Relaxed surfaces of SiTi3N2 (P63/mmc)

Miller indices refer to the conventional cell with roughly a = 3.0 Å, c = 17.8 Å. A slab's termination, or an adsorbate's site, needn't be the most stable one. Unless it was free, the lattice is the bulk crystal's, which may come from another functional.

A (10-10) slab (16 N, 8 Si and 24 Ti atoms), relaxed in r2SCAN:
48
Lattice="2.9698 0 0 0 17.7548 0 0 0 27.5597" pbc="T T F"
Si 0 4.439 7.53
Ti 1.485 2.444 8.381
Ti 1.485 6.434 8.381
N 0 1.213 9.021
N 0 7.665 9.021
Ti 1.485 0.106 10.013
Si 1.485 4.439 9.975
Ti 1.485 8.772 10.013
N 0 10.086 10.712
N 0 16.546 10.712
Ti 0 2.441 10.833
Ti 0 6.437 10.833
Ti 1.485 11.204 11.584
Ti 1.485 15.428 11.584
N 1.485 1.239 11.664
N 1.485 7.638 11.664
Si 0 13.316 12.268
Ti 0 0.041 12.539
Si 0 4.439 12.542
Ti 0 8.836 12.539
N 1.485 10.136 13.279
N 1.485 16.496 13.279
Ti 1.485 2.449 13.367
Ti 1.485 6.428 13.367
Ti 0 11.326 14.193
Ti 0 15.306 14.193
N 0 1.259 14.281
N 0 7.619 14.281
Ti 1.485 8.919 15.021
Si 1.485 13.316 15.017
Ti 1.485 17.714 15.021
Si 1.485 4.439 15.291
N 0 10.117 15.895
N 0 16.515 15.895
Ti 0 2.327 15.975
Ti 0 6.551 15.975
Ti 1.485 11.318 16.727
Ti 1.485 15.314 16.727
N 1.485 1.209 16.848
N 1.485 7.669 16.848
Ti 0 8.983 17.547
Ti 0 17.649 17.547
Si 0 13.316 17.585
N 1.485 10.09 18.538
N 1.485 16.542 18.538
Ti 0 11.321 19.179
Ti 0 15.311 19.179
Si 1.485 13.316 20.029

A (10-10) slab with O added as an adsorbate (48 N, 1 O, 24 Si and 72 Ti atoms), relaxed in r2SCAN with the first 72 atoms held:
145
Lattice="8.9094 0 0 0 17.7548 0 0 0 27.5597" pbc="T T F"
Si 0 4.439 6.28
Si 2.97 4.439 6.28
Si 5.94 4.439 6.28
Ti 1.485 2.444 7.131
Ti 4.455 2.444 7.131
Ti 7.425 2.444 7.131
Ti 1.485 6.434 7.131
Ti 4.455 6.434 7.131
Ti 7.425 6.434 7.131
N 0 1.213 7.771
N 2.97 1.213 7.771
N 5.94 1.213 7.771
N 0 7.665 7.771
N 2.97 7.665 7.771
N 5.94 7.665 7.771
Si 1.485 4.439 8.725
Si 4.455 4.439 8.725
Si 7.425 4.439 8.725
Ti 1.485 0.106 8.763
Ti 4.455 0.106 8.763
Ti 7.425 0.106 8.763
Ti 1.485 8.772 8.763
Ti 4.455 8.772 8.763
Ti 7.425 8.772 8.763
N 0 10.086 9.462
N 2.97 10.086 9.462
N 5.94 10.086 9.462
N 0 16.546 9.462
N 2.97 16.546 9.462
N 5.94 16.546 9.462
Ti 0 2.441 9.583
Ti 2.97 2.441 9.583
Ti 5.94 2.441 9.583
Ti 0 6.437 9.583
Ti 2.97 6.437 9.583
Ti 5.94 6.437 9.583
Ti 1.485 11.204 10.334
Ti 4.455 11.204 10.334
Ti 7.425 11.204 10.334
Ti 1.485 15.428 10.334
Ti 4.455 15.428 10.334
Ti 7.425 15.428 10.334
N 1.485 1.239 10.414
N 4.455 1.239 10.414
N 7.425 1.239 10.414
N 1.485 7.638 10.414
N 4.455 7.638 10.414
N 7.425 7.638 10.414
Si 0 13.316 11.018
Si 2.97 13.316 11.018
Si 5.94 13.316 11.018
Ti 0 0.041 11.289
Ti 2.97 0.041 11.289
Ti 5.94 0.041 11.289
Si 0 4.439 11.292
Si 2.97 4.439 11.292
Si 5.94 4.439 11.292
Ti 0 8.836 11.289
Ti 2.97 8.836 11.289
Ti 5.94 8.836 11.289
N 1.485 10.136 12.029
N 4.455 10.136 12.029
N 7.425 10.136 12.029
N 1.485 16.496 12.029
N 4.455 16.496 12.029
N 7.425 16.496 12.029
Ti 1.485 2.449 12.117
Ti 4.455 2.449 12.117
Ti 7.425 2.449 12.117
Ti 1.485 6.428 12.117
Ti 4.455 6.428 12.117
Ti 7.425 6.428 12.117
Ti 2.971 11.321 12.946
Ti 5.94 11.324 12.949
Ti 8.908 11.321 12.946
Ti 0 15.309 12.943
Ti 2.97 15.309 12.943
Ti 5.94 15.306 12.943
N 0 1.259 13.03
N 2.97 1.259 13.03
N 5.94 1.259 13.029
N 2.971 7.619 13.029
N 5.94 7.618 13.031
N 8.909 7.619 13.029
Ti 1.485 8.918 13.77
Ti 4.456 8.919 13.772
Ti 7.423 8.919 13.772
Si 1.485 13.316 13.752
Si 4.453 13.315 13.773
Si 7.427 13.315 13.773
Ti 1.485 17.714 13.771
Ti 4.453 17.713 13.771
Ti 7.426 17.713 13.771
Si 1.485 4.437 14.045
Si 4.448 4.437 14.036
Si 7.432 4.437 14.036
N 2.973 10.121 14.646
N 8.906 10.121 14.646
N 5.94 16.518 14.647
Ti 0.001 2.325 14.725
Ti 2.969 2.325 14.725
Ti 5.94 2.333 14.719
Ti 0 6.548 14.721
Ti 2.97 6.548 14.721
Ti 5.94 6.546 14.724
N 5.94 10.116 14.653
N 2.972 16.511 14.65
N 8.908 16.511 14.65
Ti 1.485 11.323 15.493
Ti 4.457 11.325 15.49
Ti 7.422 11.325 15.49
Ti 1.485 15.312 15.472
Ti 4.46 15.307 15.48
Ti 7.419 15.307 15.48
N 1.485 1.205 15.599
N 4.454 1.212 15.594
N 7.426 1.212 15.594
N 1.485 7.668 15.587
N 4.456 7.661 15.598
N 7.423 7.661 15.598
Ti 0.001 8.986 16.288
Ti 2.969 8.986 16.288
Ti 5.94 8.966 16.291
Si 0.011 13.31 16.326
Si 2.959 13.31 16.326
Ti 0.005 17.64 16.301
Ti 2.965 17.64 16.301
Ti 5.94 17.67 16.284
Si 5.94 13.317 16.423
N 1.485 10.076 17.233
N 4.44 10.081 17.299
N 7.439 10.081 17.299
N 1.485 16.518 17.289
N 4.45 16.562 17.286
N 7.429 16.562 17.286
Ti 0.01 11.339 17.941
Ti 2.96 11.339 17.941
Ti 3.003 15.29 17.934
Ti 8.876 15.29 17.934
Ti 5.94 15.4 17.949
Ti 5.94 11.248 17.956
Si 4.637 13.353 18.815
Si 7.243 13.353 18.815
Si 1.485 13.507 18.874
O 1.485 11.894 19.286

A (10-10) slab (48 N, 24 Si and 72 Ti atoms), relaxed in r2SCAN with the first 72 atoms held:
144
Lattice="8.9094 0 0 0 17.7548 0 0 0 27.5597" pbc="T T F"
Si 0 4.439 6.28
Si 2.97 4.439 6.28
Si 5.94 4.439 6.28
Ti 1.485 2.444 7.131
Ti 4.455 2.444 7.131
Ti 7.425 2.444 7.131
Ti 1.485 6.434 7.131
Ti 4.455 6.434 7.131
Ti 7.425 6.434 7.131
N 0 1.213 7.771
N 2.97 1.213 7.771
N 5.94 1.213 7.771
N 0 7.665 7.771
N 2.97 7.665 7.771
N 5.94 7.665 7.771
Si 1.485 4.439 8.725
Si 4.455 4.439 8.725
Si 7.425 4.439 8.725
Ti 1.485 0.106 8.763
Ti 4.455 0.106 8.763
Ti 7.425 0.106 8.763
Ti 1.485 8.772 8.763
Ti 4.455 8.772 8.763
Ti 7.425 8.772 8.763
N 0 10.086 9.462
N 2.97 10.086 9.462
N 5.94 10.086 9.462
N 0 16.546 9.462
N 2.97 16.546 9.462
N 5.94 16.546 9.462
Ti 0 2.441 9.583
Ti 2.97 2.441 9.583
Ti 5.94 2.441 9.583
Ti 0 6.437 9.583
Ti 2.97 6.437 9.583
Ti 5.94 6.437 9.583
Ti 1.485 11.204 10.334
Ti 4.455 11.204 10.334
Ti 7.425 11.204 10.334
Ti 1.485 15.428 10.334
Ti 4.455 15.428 10.334
Ti 7.425 15.428 10.334
N 1.485 1.239 10.414
N 4.455 1.239 10.414
N 7.425 1.239 10.414
N 1.485 7.638 10.414
N 4.455 7.638 10.414
N 7.425 7.638 10.414
Si 0 13.316 11.018
Si 2.97 13.316 11.018
Si 5.94 13.316 11.018
Ti 0 0.041 11.289
Ti 2.97 0.041 11.289
Ti 5.94 0.041 11.289
Si 0 4.439 11.292
Si 2.97 4.439 11.292
Si 5.94 4.439 11.292
Ti 0 8.836 11.289
Ti 2.97 8.836 11.289
Ti 5.94 8.836 11.289
N 1.485 10.136 12.029
N 4.455 10.136 12.029
N 7.425 10.136 12.029
N 1.485 16.496 12.029
N 4.455 16.496 12.029
N 7.425 16.496 12.029
Ti 1.485 2.449 12.117
Ti 4.455 2.449 12.117
Ti 7.425 2.449 12.117
Ti 1.485 6.428 12.117
Ti 4.455 6.428 12.117
Ti 7.425 6.428 12.117
Ti -0.001 11.324 12.941
Ti 2.971 11.324 12.941
Ti 5.94 11.325 12.942
Ti -0.001 15.308 12.942
Ti 2.971 15.308 12.942
Ti 5.94 15.307 12.942
N 0 1.26 13.031
N 2.97 1.26 13.031
N 5.94 1.26 13.03
N 0 7.618 13.031
N 2.97 7.618 13.031
N 5.94 7.618 13.03
Ti 1.485 8.92 13.772
Ti 4.454 8.919 13.772
Ti 7.425 8.919 13.772
Si 1.485 13.316 13.755
Si 4.456 13.316 13.772
Si 7.423 13.316 13.772
Ti 1.485 17.713 13.773
Ti 4.454 17.713 13.772
Ti 7.425 17.713 13.772
Si 1.485 4.439 14.049
Si 4.448 4.439 14.041
Si 7.431 4.439 14.041
N 2.972 10.119 14.647
N 5.94 10.115 14.647
N 8.907 10.119 14.647
N 2.972 16.514 14.647
N 5.94 16.518 14.647
N 8.907 16.514 14.647
Ti 0.001 2.326 14.726
Ti 2.969 2.326 14.726
Ti 5.94 2.332 14.723
Ti 5.94 6.547 14.723
Ti 0.001 6.553 14.726
Ti 2.969 6.553 14.726
Ti 1.485 11.318 15.47
Ti 4.458 11.321 15.479
Ti 7.421 11.321 15.479
Ti 1.485 15.315 15.47
Ti 4.459 15.312 15.479
Ti 7.421 15.312 15.479
N 1.485 1.205 15.601
N 4.454 1.21 15.598
N 7.425 1.21 15.598
N 1.485 7.674 15.601
N 4.454 7.668 15.598
N 7.425 7.668 15.598
Ti 0.001 8.991 16.301
Ti 2.969 8.991 16.301
Ti 5.94 8.971 16.291
Si 0.008 13.317 16.313
Si 2.962 13.317 16.313
Ti 0.001 17.642 16.301
Ti 2.969 17.642 16.301
Ti 5.94 17.662 16.29
Si 5.94 13.316 16.396
N 1.485 10.111 17.288
N 4.449 10.083 17.289
N 7.43 10.083 17.289
N 1.485 16.522 17.288
N 4.449 16.55 17.288
N 7.43 16.55 17.288
Ti 5.94 11.264 17.946
Ti 2.979 11.352 17.926
Ti 8.9 11.352 17.926
Ti 2.979 15.281 17.925
Ti 8.9 15.281 17.925
Ti 5.94 15.369 17.946
Si 1.485 13.317 18.751
Si 4.576 13.316 18.798
Si 7.303 13.316 18.798
